Relaxed surfaces of TiPt7 (I4/mmm)

Miller indices refer to the conventional cell with roughly a = 4.0 Å, c = 15.9 Å. A slab's termination, or an adsorbate's site, needn't be the most stable one. Unless it was free, the lattice is the bulk crystal's, which may come from another functional.

A (114) slab (28 Pt and 4 Ti atoms), relaxed in RPBE:
32
Lattice="5.6282 0 0 2.8141 9.7591 0 0 0 21.6862" pbc="T T F"
Pt 5.628 9.66 7.348
Pt 1.372 2.346 7.388
Pt 4.256 2.346 7.388
Pt 5.628 4.786 7.403
Pt 4.242 7.31 7.393
Pt 7.014 7.31 7.393
Ti 5.628 0.022 7.494
Pt 2.814 4.888 7.501
Pt 1.407 0.738 9.63
Pt 4.222 0.738 9.63
Ti 5.628 8.126 9.554
Pt 2.814 3.194 9.698
Pt 5.628 3.301 9.745
Pt 2.814 8.106 9.659
Pt 4.225 5.751 9.796
Pt 7.031 5.751 9.796
Pt 5.628 1.59 11.942
Pt 4.217 8.898 11.89
Pt 7.04 8.898 11.89
Pt 2.814 1.696 11.988
Pt 5.628 6.544 12.027
Pt 1.407 4.152 12.057
Pt 4.222 4.152 12.057
Ti 2.814 6.523 12.133
Pt 2.814 0.003 14.185
Ti 5.628 4.869 14.192
Pt 5.628 0.104 14.284
Pt 1.372 2.544 14.298
Pt 4.256 2.544 14.298
Pt 2.814 4.989 14.338
Pt 4.2 7.339 14.293
Pt 7.056 7.339 14.293

A (114) slab with H added as an adsorbate (1 H, 56 Pt and 8 Ti atoms), relaxed in RPBE with the first 32 atoms held:
65
Lattice="2.8141 9.7591 0 -11.2564 0 0 0 0 21.6862" pbc="T T F"
Pt -9.885 2.346 6.138
Pt -7 2.346 6.138
Pt -4.256 2.346 6.138
Pt -1.372 2.346 6.138
Pt -7.014 7.31 6.143
Pt -4.242 7.31 6.143
Pt -1.386 7.31 6.143
Pt 1.386 7.31 6.143
Pt -5.628 9.66 6.098
Pt 0 9.66 6.098
Ti -5.628 0.022 6.244
Ti 0 0.022 6.244
Pt -5.628 4.786 6.153
Pt 0 4.786 6.153
Pt -8.442 4.888 6.251
Pt -2.814 4.888 6.251
Ti -5.628 8.126 8.304
Ti 0 8.126 8.304
Pt -9.85 0.738 8.38
Pt -7.035 0.738 8.38
Pt -4.222 0.738 8.38
Pt -1.407 0.738 8.38
Pt -8.442 3.194 8.448
Pt -2.814 3.194 8.448
Pt -8.442 8.106 8.409
Pt -2.814 8.106 8.409
Pt -5.628 3.301 8.495
Pt 0 3.301 8.495
Pt -7.031 5.751 8.546
Pt -4.225 5.751 8.546
Pt -1.403 5.751 8.546
Pt 1.403 5.751 8.546
Pt -7.033 8.888 10.636
Pt -4.21 8.892 10.64
Pt -1.404 8.888 10.638
Pt 1.412 8.89 10.641
Pt -5.608 1.584 10.71
Pt 0.001 1.579 10.695
Pt -8.425 1.687 10.73
Pt -2.822 1.701 10.761
Pt -9.842 4.141 10.803
Pt -7.028 4.142 10.807
Pt -4.226 4.128 10.808
Pt -1.401 4.14 10.809
Pt -5.618 6.528 10.783
Pt 0.004 6.532 10.777
Ti -8.439 6.51 10.881
Ti -2.809 6.506 10.881
Ti -5.619 4.868 12.938
Ti 0.014 4.855 12.941
Pt -5.618 9.74 12.93
Pt 0.012 9.736 12.93
Pt -5.62 0.073 13.036
Pt 0.014 0.085 13.035
Pt -9.859 2.524 13.045
Pt -6.987 2.518 13.042
Pt -7.048 7.319 13.045
Pt -4.193 7.322 13.048
Pt -1.42 7.313 13.044
Pt 1.439 7.319 13.045
Pt -1.339 2.528 13.055
Pt -8.43 4.969 13.088
Pt -2.812 4.97 13.087
Pt -4.213 2.519 13.172
H -4.249 2.644 14.728

A (114) slab with H added as an adsorbate (1 H, 56 Pt and 8 Ti atoms), relaxed in RPBE with the first 32 atoms held:
65
Lattice="2.8141 9.7591 0 -11.2564 0 0 0 0 21.6862" pbc="T T F"
Pt -9.885 2.346 6.138
Pt -7 2.346 6.138
Pt -4.256 2.346 6.138
Pt -1.372 2.346 6.138
Pt -7.014 7.31 6.143
Pt -4.242 7.31 6.143
Pt -1.386 7.31 6.143
Pt 1.386 7.31 6.143
Pt -5.628 9.66 6.098
Pt 0 9.66 6.098
Ti -5.628 0.022 6.244
Ti 0 0.022 6.244
Pt -5.628 4.786 6.153
Pt 0 4.786 6.153
Pt -8.442 4.888 6.251
Pt -2.814 4.888 6.251
Ti -5.628 8.126 8.304
Ti 0 8.126 8.304
Pt -9.85 0.738 8.38
Pt -7.035 0.738 8.38
Pt -4.222 0.738 8.38
Pt -1.407 0.738 8.38
Pt -8.442 3.194 8.448
Pt -2.814 3.194 8.448
Pt -8.442 8.106 8.409
Pt -2.814 8.106 8.409
Pt -5.628 3.301 8.495
Pt 0 3.301 8.495
Pt -7.031 5.751 8.546
Pt -4.225 5.751 8.546
Pt -1.403 5.751 8.546
Pt 1.403 5.751 8.546
Pt -7.04 8.897 10.644
Pt -4.219 8.89 10.636
Pt -1.409 8.889 10.635
Pt 1.41 8.896 10.644
Pt -5.627 1.581 10.693
Pt 0.002 1.581 10.703
Pt -8.447 1.694 10.74
Pt -2.804 1.693 10.74
Pt -9.853 4.14 10.812
Pt -7.036 4.146 10.806
Pt -4.22 4.144 10.805
Pt -1.401 4.141 10.812
Pt -5.629 6.538 10.777
Pt 0.002 6.535 10.778
Ti -8.443 6.513 10.883
Ti -2.814 6.512 10.883
Ti -5.624 4.86 12.939
Ti -0.003 4.882 12.937
Pt -5.605 9.74 12.93
Pt -0.024 9.739 12.931
Pt -5.629 0.089 13.033
Pt -4.258 2.531 13.049
Pt -7.054 7.325 13.046
Pt -4.2 7.319 13.046
Pt -1.428 7.317 13.048
Pt 1.426 7.327 13.049
Pt 0.002 0.045 13.082
Pt -9.849 2.54 13.094
Pt -7 2.536 13.05
Pt -1.407 2.539 13.09
Pt -8.444 4.979 13.092
Pt -2.817 4.972 13.093
H 0.013 1.601 13.978

A (114) slab with H added as an adsorbate (1 H, 56 Pt and 8 Ti atoms), relaxed in RPBE with the first 32 atoms held:
65
Lattice="2.8141 9.7591 0 -11.2564 0 0 0 0 21.6862" pbc="T T F"
Pt -9.885 2.346 6.138
Pt -7 2.346 6.138
Pt -4.256 2.346 6.138
Pt -1.372 2.346 6.138
Pt -7.014 7.31 6.143
Pt -4.242 7.31 6.143
Pt -1.386 7.31 6.143
Pt 1.386 7.31 6.143
Pt -5.628 9.66 6.098
Pt 0 9.66 6.098
Ti -5.628 0.022 6.244
Ti 0 0.022 6.244
Pt -5.628 4.786 6.153
Pt 0 4.786 6.153
Pt -8.442 4.888 6.251
Pt -2.814 4.888 6.251
Ti -5.628 8.126 8.304
Ti 0 8.126 8.304
Pt -9.85 0.738 8.38
Pt -7.035 0.738 8.38
Pt -4.222 0.738 8.38
Pt -1.407 0.738 8.38
Pt -8.442 3.194 8.448
Pt -2.814 3.194 8.448
Pt -8.442 8.106 8.409
Pt -2.814 8.106 8.409
Pt -5.628 3.301 8.495
Pt 0 3.301 8.495
Pt -7.031 5.751 8.546
Pt -4.225 5.751 8.546
Pt -1.403 5.751 8.546
Pt 1.403 5.751 8.546
Pt -4.225 8.891 10.638
Pt -1.416 8.897 10.639
Pt 1.403 8.895 10.637
Pt -5.63 1.584 10.688
Pt 0.002 1.587 10.687
Pt -8.444 1.695 10.733
Pt -2.813 1.697 10.735
Pt -7.049 8.883 10.656
Pt -4.228 4.149 10.802
Pt -1.402 4.147 10.803
Pt -9.836 4.165 10.824
Pt -7.04 4.156 10.816
Pt -5.637 6.54 10.782
Pt -0.009 6.541 10.774
Ti -8.448 6.522 10.89
Ti -2.819 6.521 10.878
Pt -2.825 0.004 12.932
Ti -5.596 4.843 12.932
Ti -0.015 4.867 12.942
Pt -5.632 9.755 12.934
Pt -5.633 0.097 13.034
Pt -0.01 0.113 13.031
Pt -9.893 2.537 13.049
Pt -7.006 2.525 13.044
Pt -4.2 7.331 13.045
Pt -1.441 7.334 13.044
Pt 1.393 7.343 13.034
Pt -4.262 2.538 13.052
Pt -1.377 2.543 13.05
Pt -8.469 4.96 13.143
Pt -2.822 4.982 13.086
Pt -7.065 7.363 13.092
H -7.492 6.02 14.185

A (114) slab with CO added as an adsorbate (1 C, 1 O, 56 Pt and 8 Ti atoms), relaxed in RPBE with the first 32 atoms held:
66
Lattice="2.8141 9.7591 0 -11.2564 0 0 0 0 21.6862" pbc="T T F"
Pt -9.885 2.346 6.138
Pt -7 2.346 6.138
Pt -4.256 2.346 6.138
Pt -1.372 2.346 6.138
Pt -7.014 7.31 6.143
Pt -4.242 7.31 6.143
Pt -1.386 7.31 6.143
Pt 1.386 7.31 6.143
Pt -5.628 9.66 6.098
Pt 0 9.66 6.098
Ti -5.628 0.022 6.244
Ti 0 0.022 6.244
Pt -5.628 4.786 6.153
Pt 0 4.786 6.153
Pt -8.442 4.888 6.251
Pt -2.814 4.888 6.251
Ti -5.628 8.126 8.304
Ti 0 8.126 8.304
Pt -9.85 0.738 8.38
Pt -7.035 0.738 8.38
Pt -4.222 0.738 8.38
Pt -1.407 0.738 8.38
Pt -8.442 3.194 8.448
Pt -2.814 3.194 8.448
Pt -8.442 8.106 8.409
Pt -2.814 8.106 8.409
Pt -5.628 3.301 8.495
Pt 0 3.301 8.495
Pt -7.031 5.751 8.546
Pt -4.225 5.751 8.546
Pt -1.403 5.751 8.546
Pt 1.403 5.751 8.546
Pt -7.039 8.897 10.634
Pt -4.218 8.9 10.632
Pt -1.41 8.888 10.634
Pt 1.411 8.885 10.638
Pt -5.599 1.591 10.723
Pt -0.027 1.589 10.721
Pt -8.441 1.694 10.741
Pt -2.811 1.703 10.74
Pt -9.847 4.141 10.8
Pt -7.035 4.142 10.798
Pt -4.231 4.12 10.832
Pt -1.396 4.121 10.838
Pt -5.62 6.53 10.777
Pt -0.008 6.527 10.775
Ti -8.442 6.507 10.871
Ti -2.815 6.506 10.865
Ti -5.649 4.886 12.939
Ti 0.022 4.885 12.942
Pt -5.628 9.745 12.93
Pt 0.001 9.702 12.91
Pt -5.64 0.073 13.039
Pt 0.014 0.071 13.037
Pt -9.919 2.532 13.04
Pt -6.966 2.533 13.039
Pt -7.059 7.318 13.039
Pt -4.204 7.337 13.038
Pt -1.426 7.322 13.041
Pt 1.428 7.302 13.044
Pt -8.438 4.962 13.085
Pt -2.821 5.012 13.079
Pt -4.229 2.495 13.232
Pt -1.4 2.494 13.233
C -2.816 2.571 14.691
O -2.815 2.597 15.871

A (114) slab with CO added as an adsorbate (1 C, 1 O, 56 Pt and 8 Ti atoms), relaxed in RPBE with the first 32 atoms held:
66
Lattice="2.8141 9.7591 0 -11.2564 0 0 0 0 21.6862" pbc="T T F"
Pt -9.885 2.346 6.138
Pt -7 2.346 6.138
Pt -4.256 2.346 6.138
Pt -1.372 2.346 6.138
Pt -7.014 7.31 6.143
Pt -4.242 7.31 6.143
Pt -1.386 7.31 6.143
Pt 1.386 7.31 6.143
Pt -5.628 9.66 6.098
Pt 0 9.66 6.098
Ti -5.628 0.022 6.244
Ti 0 0.022 6.244
Pt -5.628 4.786 6.153
Pt 0 4.786 6.153
Pt -8.442 4.888 6.251
Pt -2.814 4.888 6.251
Ti -5.628 8.126 8.304
Ti 0 8.126 8.304
Pt -9.85 0.738 8.38
Pt -7.035 0.738 8.38
Pt -4.222 0.738 8.38
Pt -1.407 0.738 8.38
Pt -8.442 3.194 8.448
Pt -2.814 3.194 8.448
Pt -8.442 8.106 8.409
Pt -2.814 8.106 8.409
Pt -5.628 3.301 8.495
Pt 0 3.301 8.495
Pt -7.031 5.751 8.546
Pt -4.225 5.751 8.546
Pt -1.403 5.751 8.546
Pt 1.403 5.751 8.546
Pt -7.032 8.891 10.634
Pt -4.214 8.892 10.636
Pt -1.403 8.886 10.632
Pt 1.417 8.894 10.633
Pt -5.629 1.578 10.692
Pt 0.024 1.589 10.723
Pt -2.796 1.683 10.722
Pt -8.455 1.708 10.786
Pt -7.032 4.145 10.802
Pt -4.214 4.143 10.801
Pt -1.405 4.143 10.803
Pt -5.621 6.535 10.774
Pt 0.021 6.523 10.781
Pt -9.868 4.1 10.854
Ti -8.435 6.506 10.871
Ti -2.808 6.508 10.874
Ti -5.612 4.864 12.939
Ti -0.027 4.921 12.93
Pt -5.602 9.713 12.924
Pt 0.011 9.744 12.929
Pt -0.002 0.049 13.024
Pt -5.607 0.088 13.032
Pt -4.21 2.528 13.041
Pt -1.38 2.523 13.037
Pt -7.038 7.323 13.043
Pt -4.181 7.32 13.042
Pt -1.415 7.32 13.04
Pt 1.438 7.328 13.044
Pt -6.92 2.542 13.051
Pt -8.412 4.997 13.076
Pt -2.798 4.973 13.092
Pt -9.813 2.518 13.251
C -9.8 2.481 15.104
O -9.796 2.468 16.261

A (114) slab with CO added as an adsorbate (1 C, 1 O, 56 Pt and 8 Ti atoms), relaxed in RPBE with the first 32 atoms held:
66
Lattice="2.8141 9.7591 0 -11.2564 0 0 0 0 21.6862" pbc="T T F"
Pt -9.885 2.346 6.138
Pt -7 2.346 6.138
Pt -4.256 2.346 6.138
Pt -1.372 2.346 6.138
Pt -7.014 7.31 6.143
Pt -4.242 7.31 6.143
Pt -1.386 7.31 6.143
Pt 1.386 7.31 6.143
Pt -5.628 9.66 6.098
Pt 0 9.66 6.098
Ti -5.628 0.022 6.244
Ti 0 0.022 6.244
Pt -5.628 4.786 6.153
Pt 0 4.786 6.153
Pt -8.442 4.888 6.251
Pt -2.814 4.888 6.251
Ti -5.628 8.126 8.304
Ti 0 8.126 8.304
Pt -9.85 0.738 8.38
Pt -7.035 0.738 8.38
Pt -4.222 0.738 8.38
Pt -1.407 0.738 8.38
Pt -8.442 3.194 8.448
Pt -2.814 3.194 8.448
Pt -8.442 8.106 8.409
Pt -2.814 8.106 8.409
Pt -5.628 3.301 8.495
Pt 0 3.301 8.495
Pt -7.031 5.751 8.546
Pt -4.225 5.751 8.546
Pt -1.403 5.751 8.546
Pt 1.403 5.751 8.546
Pt -4.22 8.883 10.633
Pt -1.408 8.884 10.632
Pt -5.628 1.575 10.693
Pt 0.002 1.577 10.698
Pt -8.459 1.694 10.748
Pt -2.794 1.693 10.747
Pt -7.041 8.895 10.651
Pt 1.41 8.896 10.651
Pt -9.86 4.129 10.822
Pt -7.039 4.14 10.805
Pt -4.218 4.137 10.803
Pt -1.396 4.128 10.822
Pt -5.631 6.53 10.778
Pt 0.002 6.527 10.778
Ti -8.443 6.505 10.879
Ti -2.816 6.5 10.877
Ti -5.623 4.846 12.941
Ti -0.006 4.925 12.931
Pt -5.589 9.722 12.93
Pt -0.041 9.724 12.931
Pt -5.631 0.077 13.03
Pt -4.258 2.517 13.049
Pt -7.055 7.314 13.047
Pt -4.2 7.3 13.044
Pt -1.43 7.302 13.046
Pt 1.425 7.317 13.049
Pt 0.005 0.037 13.128
Pt -9.844 2.508 13.143
Pt -7.001 2.525 13.051
Pt -1.409 2.499 13.139
Pt -8.447 4.967 13.095
Pt -2.812 4.954 13.094
C 0.005 1.67 14.482
O 0.003 1.637 15.676
